Relaxed structures: Cmcm Zr3AlN(001) on P-4m2 Si3Ge(210) [diamond structure (310)]

5 cells of Zr3AlN(001) on 2 of Si3Ge(210), with [510] along [1-21]; the film is strained by +2.9% and −4.6% in the plane and +0.1% along its normal. The learned potential PET-MAD placed the film on the substrate, for up to three pairs of terminations. DFT then relaxed up to 6 Å on each side of the interface, with the rest of the substrate held and the rest of the film rigid, and the same atoms of each slab alone.

The interface (15 Al, 26 Ge, 12 H, 15 N, 78 Si and 45 Zr atoms), relaxed in r2SCAN+rVV10:
191
Lattice="5.496 8.6493 0 -5.496 8.6493 0 0 0 50.4" pbc="T T F"
H -3.017 12.359 7.07
H 2.479 12.359 7.07
H -1.47 5.462 7.502
H -1.47 14.111 7.502
H 1.049 2.549 8.04
H 0.542 6.645 7.956
H 1.049 11.198 8.04
H 0.542 15.294 7.956
Si -2.503 4.599 8.139
Si -2.503 13.249 8.139
H -0.571 9.408 8.151
H 4.925 9.408 8.151
H -1.957 8.232 8.841
H 3.539 8.232 8.841
Ge 0.106 1.83 8.994
Si 1.391 6.06 9.036
Ge 0.106 10.479 8.994
Si 1.391 14.709 9.036
Si -1.403 3.449 9.868
Si -1.403 12.098 9.868
Si -2.807 7.753 9.963
Si 2.689 7.753 9.963
Ge 0 5.164 10.748
Ge 0 13.814 10.748
Si -4.101 9.532 10.755
Si 1.395 9.532 10.755
Si -1.398 6.901 11.63
Si 4.098 6.901 11.63
Si -2.747 11.25 11.608
Si 2.749 11.25 11.608
Si 1.411 4.33 12.481
Ge -0.011 8.652 12.476
Ge 5.485 8.652 12.476
Si 1.411 12.979 12.481
Si -1.411 10.383 13.343
Si 4.085 10.383 13.343
Si -2.745 6.053 13.356
Si 2.752 6.053 13.356
Ge 0 3.46 14.21
Si -4.095 7.784 14.21
Si 1.401 7.784 14.21
Ge 0 12.109 14.21
Si -1.401 5.19 15.075
Si -2.748 9.514 15.075
Si 2.748 9.514 15.075
Si -1.401 13.839 15.075
Si 1.401 2.595 15.94
Ge 0 6.919 15.94
Si 1.401 11.244 15.94
Ge 0 15.569 15.94
Si -2.748 4.325 16.805
Si 2.748 4.325 16.805
Si -1.401 8.649 16.805
Si 4.095 8.649 16.805
Ge 0 1.73 17.67
Si 1.401 6.055 17.67
Ge 0 10.379 17.67
Si 1.401 14.704 17.67
Si -1.401 3.46 18.535
Si -2.748 7.784 18.535
Si 2.748 7.784 18.535
Si -1.401 12.109 18.535
Ge 0 5.19 19.4
Si -4.095 9.514 19.4
Si 1.401 9.514 19.4
Ge 0 13.839 19.4
Si -1.401 6.919 20.265
Si 4.095 6.919 20.265
Si -2.748 11.244 20.265
Si 2.748 11.244 20.265
Ge 0 0 21.129
Si 1.401 4.325 21.129
Ge 0 8.649 21.129
Si 1.401 12.974 21.129
Si -2.748 6.055 21.994
Si 2.748 6.055 21.994
Si -1.401 10.379 21.994
Si 4.095 10.379 21.994
Ge 0 3.46 22.859
Si -4.095 7.784 22.859
Si 1.401 7.784 22.859
Ge 0 12.109 22.859
Si -1.401 5.19 23.724
Si -2.748 9.514 23.724
Si 2.748 9.514 23.724
Si -1.401 13.839 23.724
Si 1.401 2.595 24.589
Ge 0 6.919 24.589
Si 1.401 11.244 24.589
Ge 0 15.569 24.589
Si 2.696 4.364 25.41
Si -1.376 8.669 25.44
Si 4.108 8.652 25.428
Si 2.714 12.987 25.464
Ge -0.035 1.756 26.312
Ge 0.021 10.409 26.348
Si 1.386 6.082 26.369
Si 1.385 14.716 26.391
Si -1.44 12.19 27.105
Si -1.421 3.522 27.199
Si -2.654 7.76 27.175
Si 2.827 7.772 27.169
Si -4.106 9.414 27.947
Si 1.539 9.517 28.024
Ge -0.061 5.266 28.133
Ge -0.143 13.931 28.141
Si -2.86 11.228 28.71
Si 2.779 11.306 28.992
Si -1.474 6.997 29.1
Si 3.857 6.955 29.126
Si -0.774 10.715 29.671
Ge -5.263 8.508 29.842
Si 0.804 12.508 29.839
Si 1.087 4.02 29.871
Ge 0.337 8.589 29.865
Si -0.609 2.266 30.402
Zr 2.838 8.961 31.319
Zr 2.675 5.688 31.551
Zr -2.803 7.367 31.562
Zr -2.823 10.927 31.565
Zr 2.817 12.616 31.578
N -1.44 5.72 32.108
N -1.593 9.049 32.118
N 4.125 10.782 32.054
N -1.504 12.671 32.069
N 4.076 7.334 32.163
Zr -0.038 10.809 32.213
Zr -0.013 14.273 32.305
Zr -0.03 7.379 32.429
Zr -0.002 0.403 32.534
Zr 0.017 4.041 32.478
Al 1.334 9.155 34.169
Al 1.316 12.529 34.184
Al 1.324 2.23 34.269
Zr -1.96 5.64 34.314
Al 1.354 5.689 34.263
Al -4.164 7.319 34.259
Zr 3.537 7.395 34.292
Zr -1.986 9.137 34.27
Zr 3.584 10.855 34.263
Zr -1.935 12.557 34.267
Zr 0.012 0.455 36.093
Zr 0.012 3.938 36.113
Zr 0.01 7.408 36.09
Zr 0.006 10.841 36.092
Zr 0.007 14.289 36.096
N -1.402 5.656 36.509
N 4.093 7.386 36.509
N -1.402 9.116 36.509
N 4.094 10.846 36.509
N -1.402 12.576 36.509
Zr 2.69 5.658 36.903
Zr -2.806 7.388 36.903
Zr 2.69 9.118 36.903
Zr -2.806 10.848 36.903
Zr 2.69 12.578 36.903
Al 1.361 3.929 38.737
Al 1.361 7.388 38.737
Al -4.135 9.118 38.737
Al 1.361 10.848 38.737
Al 1.361 14.308 38.737
Zr -0.871 2.2 38.753
Zr -0.87 5.66 38.753
Zr 4.625 7.39 38.753
Zr -0.87 9.12 38.753
Zr -0.871 12.579 38.753
Zr 2.682 5.659 40.592
Zr -2.814 7.389 40.592
Zr 2.682 9.119 40.592
Zr -2.814 10.849 40.592
Zr 2.682 12.579 40.592
N -1.408 5.66 40.962
N 4.088 7.39 40.962
N -1.408 9.12 40.962
N 4.088 10.849 40.962
N -1.408 12.579 40.962
Zr 0.023 0.471 41.385
Zr 0.023 3.931 41.385
Zr 0.023 7.391 41.385
Zr 0.023 10.85 41.385
Zr 0.023 14.31 41.385
Zr -1.897 5.661 43.088
Zr 3.599 7.391 43.088
Zr -1.897 9.121 43.088
Zr 3.599 10.851 43.088
Zr -1.897 12.581 43.088
Al 1.292 2.198 43.352
Al 1.292 5.658 43.352
Al -4.205 7.388 43.352
Al 1.291 9.117 43.352
Al 1.292 12.577 43.352

The strained slab of Cmcm Zr3AlN(001) alone (15 Al, 15 N and 45 Zr atoms), relaxed in r2SCAN+rVV10:
75
Lattice="5.496 8.6493 0 -5.496 8.6493 0 0 0 25.6" pbc="T T F"
Zr 2.653 5.685 6.947
Zr -2.843 7.415 6.947
Zr 2.653 9.145 6.947
Zr -2.843 10.874 6.947
Zr 2.653 12.604 6.947
N -1.501 5.683 7.218
N 3.995 7.413 7.218
N -1.501 9.143 7.218
N 3.995 10.873 7.218
N -1.501 12.602 7.218
Zr -0.046 0.492 7.693
Zr -0.046 3.952 7.693
Zr -0.046 7.412 7.693
Zr -0.046 10.871 7.693
Zr -0.046 14.331 7.693
Al 1.32 2.223 9.511
Zr -1.92 5.683 9.55
Al 1.32 5.683 9.511
Al -4.176 7.412 9.511
Zr 3.576 7.413 9.55
Zr -1.92 9.142 9.55
Al 1.32 9.142 9.511
Zr 3.576 10.872 9.55
Zr -1.92 12.602 9.55
Al 1.32 12.602 9.511
Zr 0.026 0.493 11.392
Zr 0.026 3.953 11.392
Zr 0.026 7.412 11.392
Zr 0.026 10.872 11.392
Zr 0.026 14.332 11.392
N -1.39 2.222 11.781
N -1.39 5.682 11.781
N 4.106 7.412 11.781
N -1.39 9.141 11.781
N -1.39 12.601 11.781
Zr 2.702 5.684 12.175
Zr -2.794 7.414 12.175
Zr 2.702 9.143 12.175
Zr -2.794 10.873 12.175
Zr 2.702 12.603 12.175
Zr -0.858 2.226 14.025
Al 1.373 3.954 14.009
Zr -0.858 5.686 14.025
Al 1.373 7.414 14.009
Zr 4.638 7.415 14.025
Al -4.123 9.143 14.009
Zr -0.858 9.145 14.025
Al 1.373 10.873 14.009
Zr -0.858 12.605 14.025
Al 1.373 14.333 14.009
Zr 2.694 5.685 15.864
Zr -2.802 7.414 15.864
Zr 2.694 9.144 15.864
Zr -2.802 10.874 15.864
Zr 2.694 12.604 15.864
N -1.396 2.226 16.234
N -1.396 5.685 16.234
N 4.1 7.415 16.234
N -1.396 9.145 16.234
N -1.396 12.605 16.234
Zr 0.035 0.497 16.657
Zr 0.035 3.956 16.657
Zr 0.035 7.416 16.657
Zr 0.035 10.876 16.657
Zr 0.035 14.335 16.657
Zr -1.885 5.687 18.36
Zr 3.611 7.416 18.36
Zr -1.885 9.146 18.36
Zr 3.611 10.876 18.36
Zr -1.885 12.606 18.36
Al 1.304 2.223 18.624
Al 1.304 5.683 18.624
Al -4.192 7.413 18.624
Al 1.304 9.143 18.624
Al 1.304 12.602 18.624

The interface (15 Al, 26 Ge, 12 H, 15 N, 78 Si and 45 Zr atoms), relaxed in r2SCAN+rVV10:
191
Lattice="5.496 8.6493 0 -5.496 8.6493 0 0 0 50.4" pbc="T T F"
H -3.017 12.359 7.2
H 2.479 12.359 7.2
H -1.47 5.462 7.632
H -1.47 14.111 7.632
H 0.542 6.645 8.086
H 0.542 15.294 8.086
H 1.049 2.549 8.17
H 1.049 11.198 8.17
Si -2.503 4.599 8.269
H -0.571 9.408 8.281
H 4.925 9.408 8.281
Si -2.503 13.249 8.269
H -1.957 8.232 8.971
H 3.539 8.232 8.971
Ge 0.106 1.83 9.124
Ge 0.106 10.479 9.124
Si 1.391 6.06 9.165
Si 1.391 14.709 9.165
Si -1.403 3.449 9.998
Si -1.403 12.098 9.998
Si -2.807 7.753 10.093
Si 2.689 7.753 10.093
Ge 0 5.164 10.878
Si -4.101 9.532 10.885
Si 1.395 9.532 10.885
Ge 0 13.814 10.878
Si -2.747 11.25 11.738
Si 2.749 11.25 11.738
Si -1.398 6.901 11.76
Si 4.098 6.901 11.76
Si 1.411 4.33 12.611
Ge -0.011 8.652 12.606
Ge 5.485 8.652 12.606
Si 1.411 12.979 12.611
Si -2.745 6.053 13.486
Si 2.752 6.053 13.486
Si -1.411 10.383 13.473
Si 4.085 10.383 13.473
Ge 0 3.46 14.34
Si -4.095 7.784 14.34
Si 1.401 7.784 14.34
Ge 0 12.109 14.34
Si -1.401 5.19 15.205
Si -2.748 9.514 15.205
Si 2.748 9.514 15.205
Si -1.401 13.839 15.205
Si 1.401 2.595 16.07
Ge 0 6.919 16.07
Si 1.401 11.244 16.07
Ge 0 15.569 16.07
Si -2.748 4.325 16.935
Si 2.748 4.325 16.935
Si -1.401 8.649 16.935
Si 4.095 8.649 16.935
Ge 0 1.73 17.8
Si 1.401 6.055 17.8
Ge 0 10.379 17.8
Si 1.401 14.704 17.8
Si -1.401 3.46 18.665
Si -2.748 7.784 18.665
Si 2.748 7.784 18.665
Si -1.401 12.109 18.665
Ge 0 5.19 19.529
Si -4.095 9.514 19.529
Si 1.401 9.514 19.529
Ge 0 13.839 19.529
Si -1.401 6.919 20.394
Si 4.095 6.919 20.394
Si -2.748 11.244 20.394
Si 2.748 11.244 20.394
Ge 0 0 21.259
Si 1.401 4.325 21.259
Ge 0 8.649 21.259
Si 1.401 12.974 21.259
Si -2.748 6.055 22.124
Si 2.748 6.055 22.124
Si -1.401 10.379 22.124
Si 4.095 10.379 22.124
Ge 0 3.46 22.989
Si -4.095 7.784 22.989
Si 1.401 7.784 22.989
Ge 0 12.109 22.989
Si -1.401 5.19 23.854
Si -2.748 9.514 23.854
Si 2.748 9.514 23.854
Si -1.401 13.839 23.854
Si 1.401 2.595 24.719
Ge 0 6.919 24.719
Si 1.401 11.244 24.719
Ge 0 15.569 24.719
Si -2.699 4.298 25.628
Si 2.735 4.33 25.596
Si -1.449 8.597 25.633
Si 4.141 8.681 25.574
Si 1.378 6.082 26.433
Ge -0.03 10.353 26.374
Si 1.407 14.699 26.399
Ge 0.056 1.717 26.535
Si 2.727 7.838 27.226
Si -1.417 12.033 27.303
Si -1.34 3.445 27.416
Si -2.787 7.714 27.439
Si 1.452 9.625 28.056
Ge -0.047 13.836 28.06
Ge 0.084 5.239 28.291
Si -4.148 9.438 28.396
Si 3.829 6.691 28.932
Si -2.658 11.245 29.201
Si 2.795 11.27 29.177
Si -1.69 6.643 29.285
Ge -0.045 8.522 29.52
Si 1.718 13.375 29.54
Si 2.192 5.01 29.636
Ge 5.293 8.433 30.271
Si -0.704 10.527 30.642
Si -0.191 3.37 30.79
Zr -2.124 8.373 31.645
Al 0.981 12.074 31.634
Al 0.94 15.175 31.587
Zr -2.135 5.094 31.655
Al 0.853 5.415 31.735
Zr 3.367 6.711 31.719
Al 1.03 8.342 31.73
Zr 3.45 10.188 31.679
Al -4.432 10.153 31.758
Zr -2.483 12.094 31.845
Zr 5.216 8.44 33.537
Zr -0.346 10.267 33.505
Zr -0.265 3.337 33.595
Zr -0.347 6.828 33.728
Zr -0.354 13.687 33.666
N -1.726 5.032 33.934
N -1.771 8.539 33.929
N 3.78 10.239 33.925
N 3.748 6.788 33.981
N -1.763 11.966 34.002
Zr -3.175 6.76 34.244
Zr 2.352 11.964 34.24
Zr 2.36 8.527 34.294
Zr 2.326 5.078 34.384
Zr -3.161 10.235 34.361
Al 1.003 3.314 36.229
Zr -1.237 5.05 36.211
Al 1.011 6.813 36.241
Zr 4.278 6.786 36.215
Al -4.484 8.497 36.198
Zr -1.248 8.527 36.206
Zr 4.272 10.239 36.191
Al 1.021 10.252 36.168
Zr -1.227 11.961 36.219
Al 1.039 13.687 36.197
Zr 2.349 5.053 38.06
Zr -3.147 6.783 38.06
Zr 2.349 8.513 38.06
Zr -3.147 10.243 38.06
Zr 2.349 11.973 38.06
N -1.746 5.052 38.451
N 3.75 6.782 38.451
N -1.746 8.512 38.451
N 3.75 10.242 38.451
N -1.746 11.972 38.451
Zr -0.341 3.32 38.851
Zr -0.341 6.78 38.851
Zr 5.155 8.509 38.851
Zr -0.341 10.239 38.851
Zr -0.341 13.699 38.851
Al 0.957 1.59 40.724
Al 0.957 5.05 40.724
Zr -2.299 5.052 40.666
Zr 3.197 6.782 40.666
Zr -2.299 8.511 40.666
Al 0.957 8.51 40.724
Zr 3.197 10.241 40.666
Zr -2.299 11.971 40.666
Al 0.957 11.969 40.724
Al 0.957 15.429 40.724
Zr -0.406 3.327 42.528
Zr -0.406 6.787 42.528
Zr 5.09 8.517 42.528
Zr -0.406 10.246 42.528
Zr -0.406 13.706 42.528
N -1.871 5.048 42.988
N 3.625 6.778 42.988
N -1.871 8.508 42.988
N 3.625 10.238 42.988
N -1.871 11.968 42.988
Zr 2.314 5.045 43.251
Zr -3.182 6.775 43.251
Zr 2.314 8.504 43.251
Zr -3.182 10.234 43.251
Zr 2.314 11.964 43.251

The strained slab of Cmcm Zr3AlN(001) alone (15 Al, 15 N and 45 Zr atoms), relaxed in r2SCAN+rVV10:
75
Lattice="5.496 8.6493 0 -5.496 8.6493 0 0 0 25.6" pbc="T T F"
Al 0.992 1.583 6.966
Al 0.992 5.043 6.966
Al 0.992 8.503 6.966
Al 0.992 11.962 6.966
Al 0.992 15.422 6.966
Zr -2.199 5.043 7.21
Zr 3.297 6.773 7.21
Zr -2.199 8.502 7.21
Zr 3.297 10.232 7.21
Zr -2.199 11.962 7.21
Zr -0.301 3.313 8.922
Zr -0.301 6.773 8.922
Zr 5.195 8.502 8.922
Zr -0.301 10.232 8.922
Zr -0.301 13.692 8.922
N -1.748 5.043 9.353
N 3.748 6.773 9.353
N -1.748 8.502 9.353
N 3.748 10.232 9.353
N -1.748 11.962 9.353
Zr 2.346 5.043 9.726
Zr -3.15 6.773 9.726
Zr 2.346 8.502 9.726
Zr -3.15 10.232 9.726
Zr 2.346 11.962 9.726
Al 0.995 3.313 11.578
Zr -1.233 5.043 11.575
Al 0.995 6.773 11.578
Zr 4.263 6.773 11.575
Al -4.501 8.503 11.578
Zr -1.233 8.502 11.575
Al 0.995 10.232 11.578
Zr 4.263 10.232 11.575
Zr -1.233 11.962 11.575
Al 0.995 13.692 11.578
Zr 2.341 5.044 13.429
Zr -3.154 6.773 13.429
Zr 2.341 8.503 13.429
Zr -3.154 10.233 13.429
Zr 2.342 11.963 13.429
N -1.753 5.043 13.819
N 3.743 6.773 13.819
N -1.753 8.502 13.819
N 3.743 10.232 13.819
N -1.753 11.962 13.819
Zr -0.348 3.31 14.22
Zr -0.348 6.77 14.22
Zr 5.148 8.5 14.22
Zr -0.348 10.23 14.22
Zr -0.348 13.69 14.22
Zr -2.306 5.042 16.034
Zr 3.19 6.772 16.034
Zr -2.306 8.502 16.034
Zr 3.19 10.232 16.034
Zr -2.306 11.961 16.034
Al 0.95 1.581 16.092
Al 0.95 5.04 16.092
Al 0.95 8.5 16.092
Al 0.95 11.96 16.092
Al 0.95 15.42 16.092
Zr -0.413 3.317 17.896
Zr -0.413 6.777 17.896
Zr 5.082 8.507 17.896
Zr -0.414 10.237 17.896
Zr -0.414 13.697 17.896
N -1.878 5.039 18.357
N 3.618 6.769 18.357
N -1.878 8.498 18.357
N 3.618 10.228 18.357
N -1.878 11.958 18.357
Zr 2.307 5.035 18.62
Zr -3.189 6.765 18.62
Zr 2.307 8.495 18.62
Zr -3.189 10.225 18.62
Zr 2.307 11.955 18.62
